Relaxed structures from a DFT study of interstitial H near the interface of amorphous HfO2 on amorphous SiO2

They can include metastable forms and reference structures, such as a clean host or a free molecule. Learned potentials proposed many of the starting structures, and made any amorphous part.

A periodic cell (HHf40O150Si35, charge +2, net moment 1 μB), relaxed in r2SCAN:
226
Lattice="11 0 0 0 11 0 0 0 24.3671" pbc="T T T"
O 7.049 3.624 0.122
Hf 8.046 7.339 0.123
Si 8.062 2.334 0.17
Hf 3.26 10.709 0.238
O 0.82 8.596 0.48
O 1.224 3.283 0.629
O 7.105 1.182 0.906
Hf 4.357 7.572 0.906
O 9.379 2.785 1.06
Hf 10.599 4.656 1.111
Hf 10.814 10.196 1.228
O 8.74 5.725 1.339
O 6.267 8.028 1.284
O 1.564 0.228 1.373
O 9.064 8.66 1.445
Hf 7.335 10.042 1.498
O 3.946 0.844 1.88
O 3.388 9.217 1.882
O 9.175 0.147 1.993
Hf 2.261 2.125 2.1
O 0.62 5.908 2.35
O 4.224 3.311 2.448
Hf 5.715 1.9 2.535
O 3.426 6.659 2.486
O 5.808 10.714 2.838
O 7.451 2.927 2.902
Hf 7.838 4.907 3.018
O 0.268 9.085 2.99
O 0.355 1.712 3.075
Hf 9.341 1.895 3.095
O 9.826 4.153 3.223
Hf 1.686 7.634 3.286
O 5.896 5.437 3.443
O 7.674 9.277 3.385
O 1.897 3.688 3.533
Hf 9.408 8.306 3.528
Hf 3.718 10.442 3.471
Hf 3.879 4.999 3.587
O 8.259 6.668 4.028
O 2.705 1.095 4.052
Hf 0.356 5.053 4.328
O 8.303 0.612 4.373
O 5.642 1.613 4.494
O 10.961 7.116 4.547
O 2.833 8.787 4.496
O 2.23 5.982 4.679
Hf 6.668 10.309 4.794
Hf 1.121 1.946 5.054
O 10.02 2.363 5.194
O 7.523 4.473 5.296
Hf 6.601 6.425 5.349
O 6.033 8.371 5.275
O 4.617 10.463 5.301
O 4.113 3.771 5.429
O 9.348 8.976 5.468
O 4.579 6.253 5.616
O 0.333 0.162 5.721
H 5.018 4.005 5.71
O 1.321 3.873 5.86
O 10.134 5.293 6
Hf 9.246 0.364 6.146
Hf 4.45 1.63 6.11
Hf 4.141 8.482 6.222
Hf 8.938 3.667 6.433
Hf 9.919 7.295 6.48
O 2.482 1.642 6.651
Hf 2.839 5.267 6.687
O 7.335 10.674 6.667
O 7.901 6.75 6.932
O 8.394 1.868 7.17
O 0.586 8.111 7.222
O 2.874 9.835 7.33
Hf 0.915 10.122 7.319
O 5.781 2.728 7.424
O 3.184 7.105 7.49
O 4.971 0.438 7.589
O 0.156 3.134 7.756
O 9.865 10.357 7.815
O 1.224 5.61 7.929
O 5.138 8.724 7.958
O 3.345 3.86 8.066
Hf 6.828 0.962 8.265
O 8.838 4.303 8.335
O 5.632 5.715 8.325
Hf 1.931 2.307 8.565
O 0.95 0.523 8.775
Hf 7.68 6.018 8.877
O 9.719 6.62 8.958
Hf 1.728 7.397 8.97
Hf 5.164 3.827 9.101
Hf 10.785 4.697 9.114
Hf 4.096 10.374 9.067
Hf 4.847 7.38 9.407
O 3.46 1.375 9.503
O 8.49 1.096 9.647
O 6.151 10.437 9.617
O 3.165 8.666 9.658
O 0.436 8.929 9.669
O 6.908 7.561 9.838
Hf 10.143 10.786 9.808
O 6.045 2.143 9.995
O 3.308 6.17 10.017
O 6.947 4.518 10.101
O 1.344 3.528 10.215
O 0.789 6.148 10.448
Hf 8.01 2.854 10.618
O 9.036 9.275 10.659
O 9.833 3.736 10.769
O 4.03 3.765 10.9
Hf 10.297 7.622 10.85
Hf 7.054 9.339 11.043
O 10.808 0.937 11.209
O 5.082 8.39 11.3
O 3.934 10.691 11.316
Hf 4.183 1.778 11.452
Hf 2.527 5.077 11.485
O 8.85 6.603 11.82
Hf 0.227 2.686 11.892
Si 4.166 9.371 12.241
O 7.312 10.899 12.186
O 2.364 2.021 12.337
O 7.926 2.419 12.488
O 0.309 7.822 12.492
O 5.468 1.665 12.899
O 0.983 4.417 12.949
O 3.458 5.897 13.019
O 7.2 8.196 12.983
O 2.877 8.748 12.975
Si 7.013 1.2 13.087
Si 8.321 7.012 13.279
O 5.192 9.763 13.461
Si 1.835 1.507 13.843
O 0.311 1.992 13.772
O 1.981 10.932 13.92
O 7.647 5.823 14.124
Si 0.015 7.625 14.063
O 9.64 4.206 14.234
O 9.406 7.76 14.22
Si 6.138 8.673 14.191
Si 2.236 9.414 14.331
Si 0.228 4.623 14.432
Si 4.292 6.037 14.398
O 5.32 7.318 14.443
O 7.394 0.913 14.62
O 5.044 4.609 14.61
O 0.44 6.202 14.664
O 0.859 8.757 14.828
O 2.805 2.211 14.895
Si 8.376 4.76 15.123
O 7.057 9.377 15.321
O 3.295 9.322 15.538
O 7.213 3.795 15.735
O 0.705 3.931 15.805
O 3.436 6.278 15.769
Si 7.691 10.842 15.775
Si 5.596 3.903 15.974
O 9.26 10.923 16.199
O 4.949 2.442 16.285
Si 3.389 2.019 16.396
O 9.107 5.476 16.369
O 0.321 1.482 16.827
O 3.05 0.535 16.905
Si 3.349 9.963 17.02
O 6.945 0.266 17.133
Si 0.9 2.996 17.109
O 5.069 4.824 17.221
Si 4.17 6.189 17.223
Si 10.028 0.685 17.421
O 2.502 2.97 17.365
O 5.256 7.362 17.492
O 4.817 9.886 17.588
Si 8.915 5.742 17.944
O 2.414 9.094 18.003
O 9.164 1.831 18.213
O 7.591 6.568 18.172
Si 6.174 10.376 18.215
O 3.058 6.458 18.371
O 0.16 3.516 18.459
O 10.179 6.585 18.472
Si 6.41 7.507 18.617
O 6.966 9.026 18.633
O 10.387 10.593 18.571
O 8.704 4.363 18.749
Si 9.687 3.13 19.039
Si 2.598 7.872 19.058
O 5.937 0.267 19.525
O 1.192 7.634 19.75
Si 10.65 7.251 19.854
O 5.902 7.05 20.094
Si 9.893 10.221 20.069
O 3.649 8.339 20.225
O 9.844 8.614 20.22
O 8.431 10.817 20.408
Si 7.009 0.523 20.687
O 9.664 2.889 20.66
O 7.18 2.113 20.831
O 10.436 6.166 21.056
Si 4.731 7.514 21.108
O 10.941 10.891 21.128
Si 8.363 2.863 21.624
O 3.948 6.248 21.751
O 7.821 4.322 22.066
O 6.367 10.956 22.051
O 5.433 8.458 22.26
O 1.054 7.477 22.526
Si 0.43 0.305 22.593
O 0.97 1.851 22.647
Si 10.678 6.556 22.605
O 5.201 4.175 22.732
O 2.595 4.082 22.817
Si 3.881 5.108 22.908
O 8.594 2.038 23.031
Si 6.122 9.718 23.015
O 1.743 10.258 22.959
Si 6.687 4.588 23.199
O 9.447 7.418 23.158
Si 1.632 8.614 23.47
Si 1.954 2.788 23.551
O 6.74 6.121 23.643
O 10.845 5.322 23.659
O 3.211 8.567 23.833
O 7.493 9.326 23.819
O 10.425 10.942 23.78
O 3.052 1.764 24.178
O 3.928 5.883 24.327
O 5.209 10.25 24.27

A periodic cell (HHf40O150Si35, charge -1), relaxed in r2SCAN:
226
Lattice="11 0 0 0 11 0 0 0 24.3671" pbc="T T T"
O 7.017 3.718 0.035
Si 7.966 2.397 0.168
Hf 8.029 7.375 0.163
Hf 3.298 10.779 0.238
O 0.767 8.74 0.546
O 1.186 3.273 0.569
O 6.984 1.288 0.899
Hf 4.317 7.619 0.924
O 9.286 2.828 1.048
Hf 10.567 4.646 1.159
O 6.239 8.043 1.229
O 1.596 0.286 1.254
O 9.036 8.735 1.409
Hf 10.791 10.393 1.363
O 8.7 5.837 1.462
Hf 7.263 10.131 1.473
O 9.004 0.205 1.939
O 3.938 0.903 1.875
O 3.436 9.3 1.872
Hf 2.192 2.114 2.092
O 0.616 5.888 2.299
O 4.126 3.364 2.508
O 3.383 6.72 2.459
Hf 5.623 1.976 2.683
O 0.158 1.441 2.927
O 7.351 3.032 2.933
O 5.796 10.822 2.891
O 0.198 9.152 3.01
Hf 9.242 1.933 3.096
O 9.787 4.143 3.21
Hf 7.84 4.994 3.197
Hf 1.616 7.635 3.269
O 7.606 9.289 3.308
O 1.509 3.492 3.423
Hf 9.329 8.323 3.448
O 5.93 5.54 3.458
Hf 3.68 10.457 3.53
Hf 3.976 5.107 3.648
O 2.521 1.025 3.936
O 8.313 6.711 4.297
O 8.197 0.662 4.361
Hf 0.351 4.992 4.353
O 10.891 7.109 4.443
O 2.771 8.759 4.474
O 5.425 1.693 4.638
O 2.15 5.992 4.595
Hf 6.624 10.252 4.809
Hf 1.115 2.012 5.027
O 9.988 2.398 5.181
O 6.113 8.294 5.155
O 3.862 3.858 5.29
O 4.632 10.273 5.259
O 7.552 4.471 5.374
O 4.448 6.253 5.43
O 9.303 9.095 5.361
Hf 6.521 6.383 5.64
O 0.272 0.205 5.698
O 1.278 3.903 5.84
O 10.134 5.285 6.039
Hf 9.195 0.371 6.094
Hf 4.249 8.392 6.173
Hf 4.483 2.219 6.348
Hf 9.813 7.301 6.271
Hf 8.951 3.662 6.53
O 2.444 1.659 6.619
Hf 2.798 5.16 6.561
O 7.274 10.686 6.681
H 5.596 7.261 7.028
O 8.015 6.764 7.075
O 0.473 8.042 7.129
O 8.383 1.847 7.171
Hf 0.816 10.087 7.231
O 2.737 9.694 7.373
O 3.289 7.004 7.502
O 4.852 0.625 7.589
O 5.958 2.889 7.606
O 9.801 10.348 7.782
O 3.462 3.704 7.939
O 0.054 3.032 8.044
O 1.296 5.537 7.981
O 5.058 9.016 7.951
Hf 6.753 0.989 8.257
O 5.87 5.594 8.261
Hf 1.867 2.26 8.503
O 8.818 4.248 8.466
O 0.946 0.45 8.713
Hf 1.71 7.437 8.77
Hf 7.799 5.997 9.026
Hf 3.951 10.375 8.992
Hf 4.928 7.37 9.136
Hf 10.865 4.643 9.191
O 9.82 6.52 9.173
Hf 5.135 3.988 9.301
O 3.358 1.36 9.561
O 0.441 8.951 9.582
O 8.456 1.108 9.652
O 6.931 7.662 9.678
O 3.195 8.481 9.666
O 6.091 10.528 9.653
Hf 10.115 10.817 9.749
O 3.833 5.822 9.968
O 6.006 2.207 10.092
O 1.438 3.585 10.284
O 6.95 4.599 10.309
O 1.082 6.281 10.441
Hf 8.032 2.893 10.607
O 9.077 9.273 10.645
Hf 10.415 7.664 10.834
O 9.882 3.739 10.882
Hf 7.043 9.357 10.951
O 4.027 3.662 11.104
O 10.84 0.947 11.153
O 5.14 8.338 11.23
O 3.87 10.593 11.276
Hf 4.23 1.679 11.429
Hf 2.639 5.118 11.434
O 8.909 6.619 11.764
Hf 0.319 2.665 11.882
Si 4.18 9.274 12.159
O 7.372 10.832 12.211
O 2.387 1.889 12.349
O 7.922 2.389 12.466
O 0.361 7.752 12.54
O 5.481 1.541 12.938
O 7.236 8.162 12.935
O 1.03 4.374 13.01
O 3.48 5.927 13.048
O 2.9 8.684 12.96
Si 7.045 1.152 13.064
Si 8.361 6.991 13.217
O 5.192 9.693 13.401
Si 1.846 1.427 13.834
O 0.333 1.947 13.779
O 7.687 5.774 14.036
O 1.95 10.852 13.986
Si 0.042 7.549 14.094
Si 6.175 8.642 14.121
O 9.429 7.707 14.214
O 9.666 4.16 14.348
Si 2.269 9.333 14.318
Si 4.333 6.032 14.401
Si 0.266 4.556 14.469
O 5.39 7.282 14.453
O 7.479 0.905 14.607
O 5.06 4.589 14.622
O 0.437 6.137 14.742
O 2.811 2.134 14.903
O 0.914 8.659 14.869
Si 8.379 4.784 15.126
O 7.077 9.354 15.265
O 3.348 9.258 15.521
O 7.233 3.8 15.747
Si 7.703 10.807 15.741
O 3.511 6.281 15.799
O 0.733 3.871 15.863
Si 5.617 3.87 15.968
O 9.257 10.841 16.239
O 4.987 2.399 16.256
Si 3.436 1.958 16.376
O 8.979 5.626 16.373
O 0.355 1.389 16.837
O 3.157 0.471 16.909
Si 3.383 9.891 17
O 6.89 0.217 17.071
Si 0.945 2.9 17.129
O 5.072 4.745 17.243
Si 4.265 6.164 17.236
Si 10.056 0.604 17.435
O 2.548 2.876 17.379
O 5.454 7.239 17.468
O 4.824 9.727 17.632
Si 8.966 5.722 17.976
O 2.387 9.07 17.97
O 9.191 1.748 18.222
Si 6.183 10.314 18.183
O 3.177 6.499 18.391
O 0.227 3.384 18.506
O 7.724 6.534 18.513
O 10.286 6.49 18.489
O 8.777 4.269 18.635
O 7.036 9.004 18.603
O 10.426 10.535 18.598
Si 6.485 7.483 18.688
Si 9.725 3.049 19.04
Si 2.623 7.887 19.061
O 5.942 0.225 19.478
O 1.239 7.584 19.765
Si 10.696 7.201 19.88
O 5.856 7.112 20.131
Si 9.898 10.178 20.095
O 3.639 8.429 20.218
O 9.877 8.566 20.206
O 8.414 10.751 20.38
Si 7.007 0.492 20.651
O 9.652 2.863 20.659
O 7.192 2.082 20.754
O 10.473 6.156 21.103
Si 4.679 7.581 21.135
O 10.888 10.881 21.172
Si 8.327 2.855 21.605
O 3.86 6.319 21.727
O 7.776 4.33 21.955
O 6.338 10.963 22.009
O 5.38 8.511 22.277
Si 0.409 0.335 22.631
O 0.963 1.879 22.592
O 5.181 4.269 22.629
O 1.01 7.527 22.611
Si 10.645 6.592 22.663
O 2.57 4.127 22.787
Si 3.847 5.163 22.883
O 1.716 10.294 22.945
O 8.507 2.059 23.021
Si 6.126 9.747 23.019
Si 6.673 4.662 23.113
O 9.399 7.462 23.141
Si 1.949 2.807 23.515
O 6.776 6.193 23.527
Si 1.575 8.693 23.545
O 10.767 5.35 23.699
O 10.416 0.032 23.837
O 7.5 9.364 23.786
O 3.169 8.619 23.856
O 3.09 1.796 24.067
O 3.933 5.928 24.295
O 5.252 10.3 24.28

A periodic cell (HHf40O150Si35, charge -1), relaxed in r2SCAN:
226
Lattice="11 0 0 0 11 0 0 0 24.3671" pbc="T T T"
O 6.979 3.775 0.049
Hf 3.303 10.788 0.14
Si 7.885 2.428 0.188
Hf 8.043 7.347 0.175
O 1.223 3.18 0.52
O 0.68 8.681 0.473
O 6.868 1.354 0.924
Hf 4.317 7.614 0.874
O 1.559 0.145 1.022
O 9.222 2.851 1.048
Hf 10.578 4.596 1.138
O 6.238 7.995 1.25
Hf 10.669 10.365 1.28
O 8.985 8.726 1.432
O 8.754 5.823 1.49
Hf 7.157 10.074 1.496
O 3.396 9.256 1.833
O 8.842 0.167 1.894
O 3.804 0.978 1.909
Hf 1.901 1.88 2.067
O 0.721 5.753 2.284
O 10.975 1.239 2.483
O 3.479 6.714 2.454
O 4.376 3.538 2.646
Hf 5.621 1.988 2.708
O 0.189 9.111 2.929
O 5.718 10.799 2.86
O 7.363 3.047 2.979
Hf 9.205 1.895 3.08
O 9.834 4.101 3.221
Hf 1.614 7.595 3.189
Hf 7.951 4.977 3.266
O 1.384 3.228 3.448
O 7.528 9.248 3.376
Hf 9.324 8.357 3.463
Hf 3.602 10.398 3.458
Hf 4.15 5.195 3.723
O 6.09 5.699 3.655
O 2.067 0.576 3.776
Hf 0.482 4.873 4.346
O 8.23 0.622 4.364
O 8.401 6.735 4.359
O 10.96 7.059 4.37
O 2.742 8.684 4.447
O 2.256 5.907 4.567
O 5.577 1.594 4.691
H 3.205 2.208 4.787
Hf 6.572 10.309 4.838
O 10.121 2.308 5.122
Hf 1.343 1.885 5.176
O 4.553 10.268 5.214
O 7.717 4.484 5.418
O 9.419 9.114 5.358
O 4.264 4.098 5.498
O 4.514 6.493 5.543
O 6.173 8.338 5.479
Hf 6.589 6.38 5.667
O 0.34 0.154 5.865
O 1.479 3.864 5.859
O 10.287 5.254 6.022
Hf 9.264 0.309 6.081
Hf 9.928 7.272 6.197
Hf 4.127 8.463 6.155
Hf 4.432 2.187 6.268
Hf 9.132 3.603 6.534
Hf 2.879 5.192 6.61
O 7.306 10.699 6.676
O 2.475 1.53 6.833
O 8.117 6.839 7.044
O 8.451 1.831 7.14
O 0.511 8.024 7.168
O 2.775 9.733 7.419
Hf 0.812 10.067 7.435
O 3.228 7.052 7.505
O 4.921 0.598 7.553
O 5.978 2.9 7.637
O 5.117 8.796 7.923
O 9.765 10.355 7.856
O 0.056 3.062 8.012
O 3.441 3.7 7.992
O 1.313 5.52 8.057
O 5.85 5.808 8.069
Hf 6.806 1.028 8.209
O 8.845 4.293 8.426
Hf 1.86 2.272 8.606
Hf 1.736 7.407 8.836
O 0.869 0.502 8.87
Hf 7.817 6.059 8.917
Hf 4.075 10.375 8.971
Hf 5.151 4.003 9.215
Hf 10.845 4.658 9.214
O 9.811 6.521 9.265
Hf 4.929 7.391 9.33
O 3.373 1.292 9.557
O 0.459 8.952 9.583
O 6.153 10.486 9.601
O 8.443 1.199 9.668
O 3.228 8.523 9.71
O 6.972 7.625 9.806
Hf 10.054 10.893 9.816
O 3.786 5.836 9.94
O 5.98 2.236 10.112
O 6.911 4.663 10.181
O 1.388 3.573 10.328
O 1.085 6.292 10.526
Hf 7.972 2.955 10.626
O 9.085 9.302 10.698
O 9.837 3.761 10.899
Hf 10.427 7.697 10.889
O 4.009 3.675 11.022
Hf 7.068 9.374 10.996
O 10.736 0.961 11.289
O 5.162 8.343 11.311
O 3.952 10.614 11.288
Hf 4.217 1.708 11.421
Hf 2.619 5.099 11.454
Hf 0.258 2.693 11.935
O 8.987 6.657 11.899
Si 4.204 9.317 12.209
O 7.338 10.908 12.194
O 2.365 1.917 12.349
O 7.848 2.466 12.491
O 0.36 7.896 12.593
O 5.428 1.587 12.961
O 1.055 4.399 13.019
O 3.509 5.943 13.018
O 7.27 8.219 13.002
O 2.919 8.727 12.992
Si 6.992 1.206 13.08
Si 8.402 7.06 13.322
O 5.214 9.739 13.445
Si 1.848 1.466 13.849
O 0.339 1.999 13.834
O 1.932 10.888 13.993
O 7.71 5.85 14.14
Si 0.059 7.621 14.142
Si 6.179 8.678 14.172
O 9.671 4.179 14.289
O 9.453 7.793 14.324
Si 2.285 9.38 14.348
Si 4.336 6.056 14.389
Si 0.267 4.591 14.468
O 5.384 7.314 14.462
O 7.418 0.934 14.618
O 5.069 4.618 14.615
O 0.44 6.174 14.715
O 2.823 2.172 14.91
O 0.962 8.684 14.945
Si 8.407 4.774 15.139
O 7.063 9.392 15.329
O 3.383 9.334 15.529
O 7.232 3.817 15.752
O 3.473 6.296 15.762
Si 7.689 10.859 15.767
O 0.712 3.919 15.873
Si 5.614 3.909 15.974
O 9.256 10.931 16.205
O 4.972 2.447 16.288
Si 3.416 2.009 16.399
O 9.107 5.498 16.401
O 3.109 0.528 16.937
O 0.344 1.444 16.873
Si 3.378 9.952 17.015
O 6.926 0.268 17.127
Si 0.92 2.96 17.151
O 5.066 4.813 17.227
Si 4.195 6.196 17.216
Si 10.031 0.658 17.439
O 2.527 2.942 17.387
O 5.314 7.333 17.483
O 4.824 9.828 17.628
Si 8.94 5.725 17.98
O 2.389 9.094 17.957
O 9.178 1.805 18.238
Si 6.185 10.358 18.213
O 7.619 6.537 18.271
O 3.074 6.484 18.353
O 0.192 3.456 18.521
O 10.209 6.557 18.508
Si 6.433 7.503 18.638
O 7.006 9.018 18.607
O 10.348 10.537 18.566
O 8.738 4.328 18.751
Si 2.59 7.894 19.037
Si 9.703 3.093 19.084
O 5.912 0.24 19.52
O 1.198 7.643 19.751
Si 10.663 7.235 19.896
O 5.88 7.089 20.104
Si 9.851 10.196 20.077
O 3.65 8.402 20.166
O 9.831 8.589 20.235
O 8.374 10.768 20.39
Si 6.975 0.512 20.691
O 9.633 2.861 20.697
O 7.159 2.101 20.78
O 10.459 6.156 21.091
Si 4.685 7.56 21.094
O 10.867 10.919 21.103
Si 8.299 2.868 21.632
O 3.854 6.302 21.672
O 7.77 4.354 21.97
O 6.32 10.966 22.052
O 5.366 8.504 22.241
Si 0.383 0.315 22.58
O 0.936 1.857 22.555
O 5.171 4.279 22.605
O 1.038 7.467 22.583
O 2.564 4.103 22.743
Si 10.665 6.553 22.66
Si 3.823 5.157 22.842
O 1.67 10.249 22.856
O 8.433 2.067 23.049
Si 6.133 9.708 23.017
Si 6.65 4.693 23.11
O 9.422 7.411 23.167
Si 1.98 2.751 23.446
O 6.746 6.227 23.518
Si 1.543 8.675 23.509
O 10.786 5.296 23.682
O 10.35 0.004 23.753
O 3.155 1.702 23.839
O 3.144 8.64 23.821
O 7.5 9.309 23.775
O 3.885 5.94 24.243
O 5.274 10.214 24.32

A periodic cell (HHf40O150Si35, charge -1), relaxed in r2SCAN:
226
Lattice="11 0 0 0 11 0 0 0 24.3671" pbc="T T T"
O 7.032 3.684 0.036
Si 7.981 2.362 0.172
Hf 8.047 7.33 0.167
Hf 3.353 10.778 0.217
O 1.241 3.257 0.555
O 0.848 8.751 0.631
O 7.007 1.249 0.894
Hf 4.329 7.593 0.909
O 9.306 2.783 1.049
Hf 10.584 4.59 1.149
O 1.682 0.287 1.229
O 6.246 7.975 1.202
O 9.041 8.7 1.395
Hf 10.841 10.468 1.431
O 8.717 5.792 1.466
Hf 7.253 10.085 1.476
O 4.01 0.896 1.862
O 3.493 9.293 1.88
O 8.976 0.131 1.98
Hf 2.241 2.107 2.08
O 0.614 5.882 2.271
O 4.128 3.377 2.49
O 3.424 6.694 2.464
Hf 5.653 1.975 2.711
O 0.132 1.322 2.8
O 7.388 3.002 2.933
O 0.194 9.177 3.024
O 5.863 10.82 2.973
Hf 9.233 1.872 3.106
O 9.815 4.091 3.201
Hf 7.909 4.968 3.25
Hf 1.614 7.652 3.207
O 7.504 9.072 3.264
O 1.443 3.434 3.403
Hf 9.334 8.285 3.391
Hf 3.762 10.461 3.511
Hf 3.967 5.077 3.684
O 5.969 5.42 3.695
O 2.539 0.997 3.9
Hf 0.337 5.014 4.315
O 8.426 6.652 4.291
O 8.175 0.57 4.358
O 10.922 7.155 4.409
O 2.768 8.764 4.447
O 5.358 1.823 4.643
O 2.13 5.995 4.555
Hf 6.722 9.962 4.883
Hf 1.204 2.012 5.037
O 10.046 2.28 5.143
O 3.524 3.796 5.189
O 4.745 10.141 5.213
O 9.19 9.12 5.296
O 7.827 4.382 5.385
O 4.365 6.246 5.533
O 6.114 8.033 5.471
O 0.334 0.169 5.688
O 1.138 3.911 5.85
Hf 6.45 5.977 5.805
Hf 9.231 0.334 6.041
O 10.192 5.364 6.049
H 5.559 4.26 6.102
Hf 4.137 8.333 6.101
Hf 9.783 7.318 6.209
Hf 4.602 2.482 6.358
O 2.485 1.73 6.642
Hf 9.219 3.593 6.597
Hf 2.692 5.174 6.562
O 7.326 10.626 6.705
O 8.421 1.825 7.128
O 8.031 6.727 7.056
O 0.444 8.049 7.137
Hf 0.844 10.084 7.235
O 2.795 9.751 7.304
O 4.912 0.663 7.491
O 3.164 7.029 7.47
O 6.051 2.871 7.835
O 9.821 10.332 7.763
O 3.499 3.781 7.922
O 5.086 8.778 7.873
O 0.016 3.054 8.039
O 1.252 5.523 8.051
O 5.828 5.801 8.12
Hf 6.816 0.949 8.203
Hf 1.876 2.262 8.498
O 8.824 4.263 8.489
O 0.929 0.48 8.695
Hf 1.677 7.434 8.801
Hf 4.045 10.405 8.861
Hf 7.8 6.045 8.961
Hf 5.13 4.032 9.325
Hf 10.825 4.648 9.262
O 9.791 6.52 9.281
Hf 4.902 7.413 9.325
O 3.37 1.336 9.512
O 3.187 8.544 9.643
O 0.426 8.965 9.599
O 6.104 10.463 9.567
O 8.444 1.13 9.655
Hf 10.115 10.819 9.729
O 6.947 7.633 9.806
O 3.805 5.836 9.973
O 5.961 2.225 10.239
O 6.9 4.653 10.23
O 1.403 3.573 10.289
O 1.072 6.305 10.512
Hf 7.965 2.906 10.599
O 9.066 9.303 10.671
O 9.843 3.715 10.915
Hf 10.408 7.7 10.902
Hf 7.052 9.382 10.98
O 3.979 3.672 11.069
O 10.842 0.918 11.152
O 5.128 8.354 11.296
O 3.921 10.622 11.268
Hf 4.237 1.686 11.427
Hf 2.592 5.105 11.465
Hf 0.29 2.637 11.887
O 8.977 6.657 11.918
Si 4.182 9.334 12.198
O 7.292 10.906 12.181
O 2.369 1.893 12.347
O 7.862 2.439 12.474
O 0.352 7.917 12.594
O 5.418 1.587 13.003
O 1.036 4.378 12.982
O 3.472 5.944 13.036
O 7.257 8.226 12.995
O 2.91 8.731 12.996
Si 6.986 1.206 13.082
Si 8.392 7.074 13.337
O 5.195 9.747 13.435
Si 1.841 1.45 13.842
O 0.321 1.958 13.788
O 1.933 10.877 14.028
Si 0.054 7.625 14.14
O 7.708 5.875 14.176
Si 6.16 8.685 14.161
O 9.65 4.174 14.277
O 9.449 7.816 14.329
Si 0.247 4.579 14.429
Si 4.32 6.061 14.392
O 5.365 7.32 14.445
Si 2.292 9.368 14.366
O 7.465 0.918 14.604
O 5.065 4.628 14.615
O 0.422 6.161 14.676
O 2.801 2.176 14.903
O 0.973 8.66 14.959
Si 8.408 4.776 15.149
O 7.045 9.39 15.323
O 3.392 9.319 15.549
O 7.228 3.821 15.755
O 0.714 3.902 15.824
O 3.473 6.301 15.774
Si 7.684 10.85 15.769
Si 5.61 3.916 15.971
O 4.96 2.456 16.276
O 9.238 10.887 16.265
Si 3.408 2.01 16.385
O 9.135 5.472 16.414
O 3.111 0.527 16.923
O 0.327 1.443 16.853
Si 3.375 9.951 17.031
O 6.878 0.285 17.095
Si 0.911 2.961 17.115
O 5.074 4.818 17.23
Si 4.213 6.206 17.22
O 2.514 2.94 17.373
Si 10.032 0.658 17.46
O 5.34 7.342 17.465
O 4.802 9.831 17.689
Si 8.963 5.73 17.989
O 2.384 9.098 17.978
O 9.165 1.817 18.226
O 7.656 6.573 18.249
Si 6.183 10.376 18.212
O 3.106 6.497 18.368
O 0.178 3.477 18.474
O 10.239 6.549 18.527
Si 6.459 7.525 18.62
O 7.024 9.042 18.586
O 10.407 10.595 18.627
O 8.733 4.344 18.774
Si 9.705 3.103 19.065
Si 2.616 7.902 19.057
O 5.951 0.262 19.521
O 1.234 7.637 19.783
Si 10.695 7.238 19.91
O 5.91 7.105 20.086
Si 9.896 10.207 20.124
O 3.676 8.404 20.189
O 9.869 8.597 20.235
O 8.412 10.771 20.413
Si 7.013 0.518 20.696
O 9.688 2.854 20.675
O 7.208 2.105 20.784
O 10.508 6.169 21.115
Si 4.729 7.563 21.099
O 10.889 10.889 21.206
Si 8.366 2.854 21.626
O 3.918 6.296 21.692
O 7.826 4.33 21.981
O 6.348 10.977 22.051
O 5.417 8.507 22.238
O 0.993 1.865 22.598
O 5.209 4.239 22.619
Si 0.426 0.328 22.664
Si 10.671 6.569 22.685
O 1.031 7.51 22.678
O 2.6 4.112 22.753
Si 3.879 5.145 22.855
O 8.541 2.037 23.027
Si 6.162 9.721 23.02
O 1.726 10.277 22.962
Si 6.696 4.636 23.119
O 9.42 7.432 23.152
Si 1.998 2.793 23.497
O 6.78 6.168 23.524
Si 1.598 8.69 23.595
O 10.779 5.304 23.693
O 7.53 9.324 23.78
O 10.448 0.038 23.883
O 3.204 8.622 23.85
O 3.155 1.784 24.024
O 3.938 5.915 24.265
O 5.307 10.245 24.311
